Relaxed crystal structures

K2Si4O9 (P-3), relaxed in r2SCAN:
{"group": "P-3", "cell": {"a": 4.933, "c": 11.451}, "sites": [["K", "2d", "2/3", "1/3", 0.3924], ["Si", "2c", 0, 0, 0.1398], ["Si", "2d", "1/3", "2/3", 0.242], ["O", "1a", 0, 0, 0], ["O", "6g", 0.2741, 0.333, 0.1885], ["O", "2d", "1/3", "2/3", 0.3797]]}

Na2Si4O9 (P1), relaxed in r2SCAN:
{"group": "P1", "cell": {"a": 4.805, "b": 4.792, "c": 10.518, "alpha": 91.1, "beta": 88.12, "gamma": 119.25}, "sites": [["Na", "1a", 0.759, 0.517, 0.403], ["Na", "1a", 0.3465, 0.8057, 0.6008], ["Si", "1a", 1.0565, 1.1587, 0.1468], ["Si", "1a", -0.0312, 0.089, 0.8569], ["Si", "1a", 0.3966, 0.8187, 0.2534], ["Si", "1a", 0.6612, 0.4336, 0.7502], ["O", "1a", 0.0265, 0.0345, 0.002], ["O", "1a", 0.3318, 0.5286, 0.1529], ["O", "1a", 0.7275, 1.1345, 0.2046], ["O", "1a", 0.1224, 0.9251, 0.236], ["O", "1a", 0.6764, 0.7707, 0.7957], ["O", "1a", 0.2831, 0.1628, 0.7699], ["O", "1a", 0.8747, 0.369, 0.8519], ["O", "1a", 0.3953, 0.7203, 0.395], ["O", "1a", 0.7736, 0.4307, 0.6086]]}

Tl2Si4O9 (P-3), relaxed in r2SCAN:
{"group": "P-3", "cell": {"a": 4.99, "c": 11.667}, "sites": [["Tl", "2d", "2/3", "1/3", 0.3997], ["Si", "2c", 0, 0, 0.1373], ["Si", "2d", "1/3", "2/3", 0.2361], ["O", "1a", 0, 0, 0], ["O", "6g", 0.2627, 0.3335, 0.1844], ["O", "2d", "1/3", "2/3", 0.3726]]}

NaBiO3 (R-3), relaxed in PBEsol:
{"group": "R-3", "cell": {"a": 5.599, "c": 16.018}, "sites": [["Na", "6c", 0, 0, 0.3623], ["Bi", "6c", 0, 0, 0.1571], ["O", "18f", 0.3165, 0.038, 0.2414]]}
